Relaxed crystal structures

NaCaZr2F11 (C2/m), relaxed in r2SCAN:
{"group": "C2/m", "cell": {"a": 9.407, "b": 6.995, "c": 7.914, "beta": 116.16}, "sites": [["Na", "2a", 0, 0, 0], ["Ca", "2c", 0, 0, 0.5], ["Zr", "4i", 0.4954, 0, 0.2274], ["F", "2d", 0, 0.5, 0.5], ["F", "4g", 0, 0.3346, 0], ["F", "4i", 0.2659, 0, 0.6506], ["F", "4i", 0.2626, 0, 0.1055], ["F", "8j", 0.0036, 0.2169, 0.2954]]}

LiCaZr2F11 (C2/m), relaxed in r2SCAN:
{"group": "C2/m", "cell": {"a": 9.057, "b": 6.744, "c": 7.811, "beta": 116.12}, "sites": [["Ca", "2a", 0, 0, 0], ["Li", "2c", 0, 0, 0.5], ["Zr", "4i", 0.5205, 0, 0.2465], ["F", "2d", 0, 0.5, 0.5], ["F", "4g", 0, 0.3318, 0], ["F", "4i", 0.2401, 0, 0.6568], ["F", "4i", 0.2707, 0, 0.1089], ["F", "8j", 0.0226, 0.2042, 0.3021]]}

NaMgZr2F11 (C2/m), relaxed in r2SCAN:
{"group": "C2/m", "cell": {"a": 9.075, "b": 6.685, "c": 7.753, "beta": 116.43}, "sites": [["Na", "2a", 0, 0, 0], ["Mg", "2c", 0, 0, 0.5], ["Zr", "4i", 0.5079, 0, 0.2371], ["F", "2d", 0, 0.5, 0.5], ["F", "4g", 0, 0.3269, 0], ["F", "4i", 0.2431, 0, 0.6487], ["F", "4i", 0.2675, 0, 0.1068], ["F", "8j", 0.0172, 0.2037, 0.3165]]}

NaCaZr2F11 (Cm), relaxed in r2SCAN:
{"group": "Cm", "cell": {"a": 9.406, "b": 6.996, "c": 7.915, "beta": 116.2}, "sites": [["Na", "2a", 0, 0, 0], ["Ca", "2a", 0.0012, 0, 0.5191], ["Zr", "2a", 0.4965, 0, 0.2478], ["Zr", "2a", 0.506, 0, 0.7933], ["F", "2a", 0.2636, 0, 0.1211], ["F", "2a", 0.2673, 0, 0.6726], ["F", "2a", 0.4986, 0, 0.5201], ["F", "2a", 0.7353, 0, 0.3719], ["F", "2a", 0.7389, 0, 0.9109], ["F", "4b", 0.0033, 0.3345, 0.0213], ["F", "4b", 0.0041, 0.2183, 0.3167], ["F", "4b", 0.4973, 0.2843, 0.7259]]}

LiSrZr2F11 (Cm), relaxed in r2SCAN:
{"group": "Cm", "cell": {"a": 9.145, "b": 6.984, "c": 7.812, "beta": 115.71}, "sites": [["Sr", "2a", 0, 0, 0.018], ["Li", "2a", -0.0061, 0, 0.5174], ["Zr", "2a", 0.5264, 0, 0.2362], ["Zr", "2a", 0.4684, 0, 0.7347], ["F", "2a", 0.4868, 0, 0.4785], ["F", "4b", 0.0026, 0.3382, -0.0122], ["F", "2a", 0.2324, 0, 0.6545], ["F", "2a", 0.7639, 0, 0.3244], ["F", "2a", 0.2822, 0, 0.0949], ["F", "2a", 0.7131, 0, 0.862], ["F", "4b", 0.0333, 0.2148, 0.2983], ["F", "4b", 0.9626, 0.2144, 0.6744]]}

LiCaZr2F11 (P1), relaxed in r2SCAN:
{"group": "P1", "cell": {"a": 5.599, "b": 5.606, "c": 7.902, "alpha": 110.88, "beta": 110.29, "gamma": 75.16}, "sites": [["Li", "1a", 0.955, 0.045, 0.035], ["Ca", "1a", -0.021, 0.0278, 0.4649], ["Zr", "1a", 0.4538, 0.5028, 0.1723], ["Zr", "1a", 0.4951, 0.542, 0.7353], ["F", "1a", 0.4785, 0.5293, 0.4535], ["F", "1a", 0.6651, 0.3703, -0.0353], ["F", "1a", 0.2776, 0.6481, 0.9364], ["F", "1a", 0.3285, 0.2212, 0.5994], ["F", "1a", 0.6648, 0.7904, 0.3023], ["F", "1a", 0.2322, 0.2304, 0.0792], ["F", "1a", 0.6907, 0.8361, 0.8805], ["F", "1a", 0.7812, 0.2446, 0.249], ["F", "1a", 0.1658, 0.7699, 0.6443], ["F", "1a", 0.1504, 0.7862, 0.227], ["F", "1a", 0.8277, 0.3239, 0.6904]]}

NaMgZr2F11 (Cm), relaxed in r2SCAN:
{"group": "Cm", "cell": {"a": 9.049, "b": 6.687, "c": 7.726, "beta": 116.34}, "sites": [["Na", "2a", 0, 0, 0.058], ["Mg", "2a", -0.0025, 0, 0.508], ["Zr", "2a", 0.5076, 0, 0.2448], ["Zr", "2a", 0.4913, 0, 0.7682], ["F", "2a", 0.5418, 0, 0.5296], ["F", "4b", -0.0122, 0.3262, 0.0024], ["F", "2a", 0.241, 0, 0.6518], ["F", "2a", 0.7555, 0, 0.348], ["F", "2a", 0.2676, 0, 0.1467], ["F", "2a", 0.7296, 0, 0.9262], ["F", "4b", 0.0146, 0.2023, 0.3221], ["F", "4b", 0.9753, 0.2077, 0.6815]]}

KMgZr2F11 (Cm), relaxed in r2SCAN:
{"group": "Cm", "cell": {"a": 8.941, "b": 6.943, "c": 7.5, "beta": 112.34}, "sites": [["K", "2a", 0, 0, 0.035], ["Mg", "2a", 0.0189, 0, 0.5399], ["Zr", "2a", 0.5393, 0, 0.2789], ["Zr", "2a", 0.4956, 0, 0.7798], ["F", "2a", 0.4307, 0, 0.4779], ["F", "4b", 0.0609, 0.3378, 0.0413], ["F", "2a", 0.2526, 0, 0.6985], ["F", "2a", 0.7848, 0, 0.3796], ["F", "2a", 0.3146, 0, 0.0977], ["F", "2a", 0.7148, 0, 0.7833], ["F", "4b", 0.052, 0.2146, 0.3652], ["F", "4b", 0.9852, 0.2108, 0.7048]]}

KCaZr2F11 (P-1), relaxed in r2SCAN:
{"group": "P-1", "cell": {"a": 6.009, "b": 6.053, "c": 7.868, "alpha": 70.02, "beta": 69.89, "gamma": 73.52}, "sites": [["K", "1a", 0, 0, 0], ["Ca", "1b", 0, 0, 0.5], ["Zr", "2i", 0.4918, 0.4895, 0.2363], ["F", "1h", 0.5, 0.5, 0.5], ["F", "2i", 0.2165, 0.7671, 0.3023], ["F", "2i", 0.2419, 0.276, 0.3473], ["F", "2i", 0.253, 0.8059, 0.6852], ["F", "2i", 0.2551, 0.3193, 0.882], ["F", "2i", 0.3722, 0.6815, 0.9874]]}

KMgZr2F11 (P1), relaxed in r2SCAN:
{"group": "P1", "cell": {"a": 5.543, "b": 5.571, "c": 7.525, "alpha": 107.23, "beta": 106.76, "gamma": 75.71}, "sites": [["K", "1a", 0.995, 0.005, 0.035], ["Mg", "1a", 0.0127, -0.0044, 0.5361], ["Zr", "1a", 0.5341, 0.5044, 0.2739], ["Zr", "1a", 0.488, 0.4771, 0.7798], ["F", "1a", 0.4297, 0.3999, 0.477], ["F", "1a", 0.7428, 0.4534, 0.0541], ["F", "1a", 0.3039, 0.5991, 0.0133], ["F", "1a", 0.271, 0.2028, 0.6937], ["F", "1a", 0.7514, 0.7811, 0.3883], ["F", "1a", 0.4394, 0.1745, 0.112], ["F", "1a", 0.6898, 0.7198, 0.7827], ["F", "1a", 0.8637, 0.2651, 0.3771], ["F", "1a", 0.2419, 0.7966, 0.3514], ["F", "1a", 0.7852, 0.1871, 0.7162], ["F", "1a", 0.1801, 0.7495, 0.7037]]}

RbMgZr2F11 (Cm), relaxed in r2SCAN:
{"group": "Cm", "cell": {"a": 9.053, "b": 6.871, "c": 6.774, "beta": 104.43}, "sites": [["Rb", "2a", 0, 0, 0], ["Mg", "2a", 0.1128, 0, 0.5247], ["Zr", "2a", 0.5578, 0, 0.7593], ["Zr", "2a", 0.6683, 0, 0.2793], ["F", "2a", 0.3256, 0, 0.6826], ["F", "2a", 0.4724, 0, 0.0382], ["F", "2a", 0.4903, 0, 0.4235], ["F", "2a", 0.7458, 0, 0.637], ["F", "2a", 0.898, 0, 0.3464], ["F", "4b", 0.041, 0.2107, 0.6796], ["F", "4b", 0.1597, 0.2117, 0.3496], ["F", "4b", 0.201, 0.3311, 0.0113]]}

RbCaZr2F11 (Cm), relaxed in r2SCAN:
{"group": "Cm", "cell": {"a": 9.517, "b": 7.301, "c": 6.828, "beta": 103.26}, "sites": [["Rb", "2a", 0, 0, 0], ["Ca", "2a", 0.1301, 0, 0.5369], ["Zr", "2a", 0.5766, 0, 0.7676], ["Zr", "2a", 0.6802, 0, 0.2768], ["F", "2a", 0.3578, 0, 0.6956], ["F", "2a", 0.4952, 0, 0.046], ["F", "2a", 0.5154, 0, 0.4341], ["F", "2a", 0.7551, 0, 0.6411], ["F", "2a", 0.8974, 0, 0.3423], ["F", "4b", 0.0461, 0.2272, 0.6984], ["F", "4b", 0.169, 0.2292, 0.3409], ["F", "4b", 0.2136, 0.3408, 0.0108]]}
